Relaxed structures from a DFT study of atomic F adsorbed on Cu(100), with half a layer of Cl in fourfold hollows (c(2×2))

They can include metastable forms and reference structures, such as a clean host or a free molecule. Learned potentials proposed many of the starting structures, and made any amorphous part.

A slab (Cl8Cu64F), relaxed in r2SCAN+rVV10 with the first 32 atoms held:
73
Lattice="10.07 0 0 0 10.07 0 0 0 24" pbc="T T F"
Cu 1.259 1.259 5
Cu 3.776 1.259 5
Cu 6.294 1.259 5
Cu 8.811 1.259 5
Cu 1.259 3.776 5
Cu 3.776 3.776 5
Cu 6.294 3.776 5
Cu 8.811 3.776 5
Cu 1.259 6.294 5
Cu 3.776 6.294 5
Cu 6.294 6.294 5
Cu 8.811 6.294 5
Cu 1.259 8.811 5
Cu 3.776 8.811 5
Cu 6.294 8.811 5
Cu 8.811 8.811 5
Cu 0 0 6.78
Cu 2.518 0 6.78
Cu 5.035 0 6.78
Cu 7.553 0 6.78
Cu 0 2.518 6.78
Cu 2.518 2.518 6.78
Cu 5.035 2.518 6.78
Cu 7.553 2.518 6.78
Cu 0 5.035 6.78
Cu 2.518 5.035 6.78
Cu 5.035 5.035 6.78
Cu 7.553 5.035 6.78
Cu 0 7.553 6.78
Cu 2.518 7.553 6.78
Cu 5.035 7.553 6.78
Cu 7.553 7.553 6.78
Cu 6.294 8.811 8.544
Cu 1.259 1.257 8.575
Cu 3.78 1.255 8.569
Cu 6.294 1.251 8.59
Cu 8.808 1.255 8.569
Cu 1.259 3.776 8.556
Cu 3.779 3.776 8.575
Cu 6.294 3.776 8.558
Cu 8.809 3.776 8.575
Cu 1.259 6.296 8.575
Cu 3.78 6.298 8.569
Cu 6.294 6.302 8.59
Cu 8.808 6.298 8.569
Cu 1.259 8.812 8.558
Cu 3.784 8.812 8.591
Cu 8.804 8.812 8.591
Cu 0.008 0.004 10.363
Cu 2.51 0.004 10.363
Cu 4.977 0.059 10.397
Cu 7.611 0.059 10.397
Cu -0.001 2.517 10.351
Cu 2.519 2.517 10.351
Cu 5.032 2.526 10.363
Cu 7.556 2.526 10.363
Cu -0.001 5.036 10.351
Cu 2.519 5.036 10.351
Cu 5.032 5.027 10.363
Cu 7.556 5.027 10.363
Cu 0.008 7.549 10.363
Cu 2.51 7.549 10.363
Cu 4.977 7.494 10.397
Cu 7.611 7.494 10.397
F 6.294 8.812 11.36
Cl 1.259 1.332 11.996
Cl 3.704 3.777 11.996
Cl 8.884 3.777 11.996
Cl 1.259 6.222 11.996
Cl 6.294 1.528 12.062
Cl 6.294 6.026 12.062
Cl 3.508 8.812 12.062
Cl 9.081 8.812 12.062

A slab (Cl8Cu64F), relaxed in rev-vdW-DF2 with the first 32 atoms held:
73
Lattice="10.204 0 0 0 10.204 0 0 0 24.3192" pbc="T T F"
Cu 1.276 1.276 5.066
Cu 3.826 1.276 5.066
Cu 6.378 1.276 5.066
Cu 8.928 1.276 5.066
Cu 1.276 3.826 5.066
Cu 3.826 3.826 5.066
Cu 6.378 3.826 5.066
Cu 8.928 3.826 5.066
Cu 1.276 6.378 5.066
Cu 3.826 6.378 5.066
Cu 6.378 6.378 5.066
Cu 8.928 6.378 5.066
Cu 1.276 8.928 5.066
Cu 3.826 8.928 5.066
Cu 6.378 8.928 5.066
Cu 8.928 8.928 5.066
Cu 0 0 6.87
Cu 2.551 0 6.87
Cu 5.102 0 6.87
Cu 7.653 0 6.87
Cu 0 2.551 6.87
Cu 2.551 2.551 6.87
Cu 5.102 2.551 6.87
Cu 7.653 2.551 6.87
Cu 0 5.102 6.87
Cu 2.551 5.102 6.87
Cu 5.102 5.102 6.87
Cu 7.653 5.102 6.87
Cu 0 7.653 6.87
Cu 2.551 7.653 6.87
Cu 5.102 7.653 6.87
Cu 7.653 7.653 6.87
Cu 1.276 1.273 8.687
Cu 3.83 1.273 8.68
Cu 6.378 1.268 8.699
Cu 8.926 1.273 8.68
Cu 1.276 3.827 8.668
Cu 3.829 3.827 8.687
Cu 6.378 3.827 8.67
Cu 8.926 3.827 8.687
Cu 1.276 6.38 8.687
Cu 3.83 6.381 8.68
Cu 6.378 6.385 8.699
Cu 8.926 6.381 8.68
Cu 1.276 8.929 8.67
Cu 3.834 8.929 8.7
Cu 6.378 8.928 8.655
Cu 8.921 8.929 8.7
Cu 0.007 0.005 10.492
Cu 2.545 0.005 10.492
Cu 5.046 0.056 10.518
Cu 7.709 0.056 10.518
Cu -0.001 2.55 10.481
Cu 2.552 2.55 10.481
Cu 5.097 2.558 10.492
Cu 7.658 2.558 10.492
Cu -0.001 5.103 10.481
Cu 2.552 5.103 10.481
Cu 5.097 5.096 10.491
Cu 7.658 5.096 10.491
Cu 0.007 7.648 10.492
Cu 2.545 7.648 10.492
Cu 5.046 7.597 10.518
Cu 7.709 7.597 10.518
F 6.378 8.93 11.524
Cl 1.276 1.353 12.139
Cl 3.75 3.827 12.139
Cl 9.006 3.827 12.139
Cl 1.276 6.301 12.139
Cl 6.378 1.557 12.198
Cl 6.378 6.097 12.197
Cl 3.546 8.929 12.197
Cl 9.209 8.929 12.197

A slab (Cl8Cu64F), relaxed in vdW-DF2 with the first 32 atoms held:
73
Lattice="10.6168 0 0 0 10.6168 0 0 0 25.3032" pbc="T T F"
Cu 1.327 1.327 5.271
Cu 3.981 1.327 5.271
Cu 6.636 1.327 5.271
Cu 9.289 1.327 5.271
Cu 1.327 3.981 5.271
Cu 3.981 3.981 5.271
Cu 6.636 3.981 5.271
Cu 9.289 3.981 5.271
Cu 1.327 6.636 5.271
Cu 3.981 6.636 5.271
Cu 6.636 6.636 5.271
Cu 9.289 6.636 5.271
Cu 1.327 9.289 5.271
Cu 3.981 9.289 5.271
Cu 6.636 9.289 5.271
Cu 9.289 9.289 5.271
Cu 0 0 7.148
Cu 2.655 0 7.148
Cu 5.308 0 7.148
Cu 7.963 0 7.148
Cu 0 2.655 7.148
Cu 2.655 2.655 7.148
Cu 5.308 2.655 7.148
Cu 7.963 2.655 7.148
Cu 0 5.308 7.148
Cu 2.655 5.308 7.148
Cu 5.308 5.308 7.148
Cu 7.963 5.308 7.148
Cu 0 7.963 7.148
Cu 2.655 7.963 7.148
Cu 5.308 7.963 7.148
Cu 7.963 7.963 7.148
Cu 1.327 1.322 9.041
Cu 3.981 1.328 9.039
Cu 6.636 1.321 9.045
Cu 9.291 1.328 9.039
Cu 1.327 3.982 9.027
Cu 3.987 3.982 9.041
Cu 6.636 3.982 9.034
Cu 9.284 3.982 9.041
Cu 1.327 6.641 9.041
Cu 3.981 6.635 9.039
Cu 6.636 6.642 9.045
Cu 9.29 6.635 9.039
Cu 1.327 9.29 9.034
Cu 3.988 9.29 9.046
Cu 6.636 9.29 8.97
Cu 9.284 9.29 9.046
Cu 0.003 0.008 10.912
Cu 2.652 0.008 10.912
Cu 5.232 0.077 10.918
Cu 8.039 0.077 10.918
Cu 2.657 2.652 10.896
Cu 5.301 2.657 10.912
Cu 7.971 2.657 10.912
Cu 10.615 2.652 10.896
Cu 2.657 5.311 10.896
Cu 5.301 5.306 10.912
Cu 7.971 5.306 10.912
Cu 10.615 5.311 10.896
Cu 5.232 7.886 10.918
Cu 8.04 7.886 10.918
Cu 0.003 7.955 10.912
Cu 2.652 7.955 10.912
F 6.636 9.291 11.825
Cl 1.327 1.426 12.629
Cl 3.883 3.982 12.629
Cl 9.389 3.982 12.629
Cl 1.327 6.538 12.629
Cl 6.636 1.643 12.683
Cl 6.636 6.321 12.683
Cl 3.667 9.29 12.683
Cl 9.605 9.29 12.683

A slab (Cl8Cu64F), relaxed in RPBE with the first 32 atoms held:
73
Lattice="10.3882 0 0 0 10.3882 0 0 0 24.7584" pbc="T T F"
Cu 1.299 1.299 5.158
Cu 3.895 1.299 5.158
Cu 6.493 1.299 5.158
Cu 9.089 1.299 5.158
Cu 1.299 3.895 5.158
Cu 3.895 3.895 5.158
Cu 6.493 3.895 5.158
Cu 9.089 3.895 5.158
Cu 1.299 6.493 5.158
Cu 3.895 6.493 5.158
Cu 6.493 6.493 5.158
Cu 9.089 6.493 5.158
Cu 1.299 9.089 5.158
Cu 3.895 9.089 5.158
Cu 6.493 9.089 5.158
Cu 9.089 9.089 5.158
Cu 0 0 6.994
Cu 2.598 0 6.994
Cu 5.194 0 6.994
Cu 7.792 0 6.994
Cu 0 2.598 6.994
Cu 2.598 2.598 6.994
Cu 5.194 2.598 6.994
Cu 7.792 2.598 6.994
Cu 0 5.194 6.994
Cu 2.598 5.194 6.994
Cu 5.194 5.194 6.994
Cu 7.792 5.194 6.994
Cu 0 7.792 6.994
Cu 2.598 7.792 6.994
Cu 5.194 7.792 6.994
Cu 7.792 7.792 6.994
Cu 1.299 1.294 8.846
Cu 3.898 1.297 8.84
Cu 9.088 1.297 8.84
Cu 1.299 3.896 8.825
Cu 3.9 3.896 8.846
Cu 6.493 3.896 8.83
Cu 9.085 3.896 8.846
Cu 1.299 6.497 8.846
Cu 3.898 6.495 8.84
Cu 9.088 6.495 8.84
Cu 1.299 9.09 8.83
Cu 6.493 9.09 8.802
Cu 6.493 1.296 8.852
Cu 6.493 6.496 8.852
Cu 3.899 9.09 8.852
Cu 9.087 9.09 8.852
Cu 0.002 0.004 10.683
Cu 2.595 0.004 10.683
Cu 5.145 0.05 10.691
Cu 7.841 0.05 10.691
Cu 2.599 2.595 10.668
Cu 5.191 2.599 10.683
Cu 7.795 2.599 10.683
Cu 10.387 2.595 10.668
Cu 2.599 5.196 10.668
Cu 5.191 5.192 10.682
Cu 7.795 5.192 10.682
Cu 10.387 5.196 10.668
Cu 5.145 7.742 10.691
Cu 7.841 7.742 10.691
Cu 0.003 7.788 10.683
Cu 2.595 7.788 10.683
F 6.493 9.091 11.736
Cl 1.299 1.388 12.346
Cl 3.807 3.896 12.346
Cl 9.178 3.896 12.346
Cl 1.299 6.405 12.346
Cl 6.493 1.612 12.412
Cl 6.493 6.18 12.411
Cl 3.583 9.09 12.411
Cl 9.403 9.09 12.412
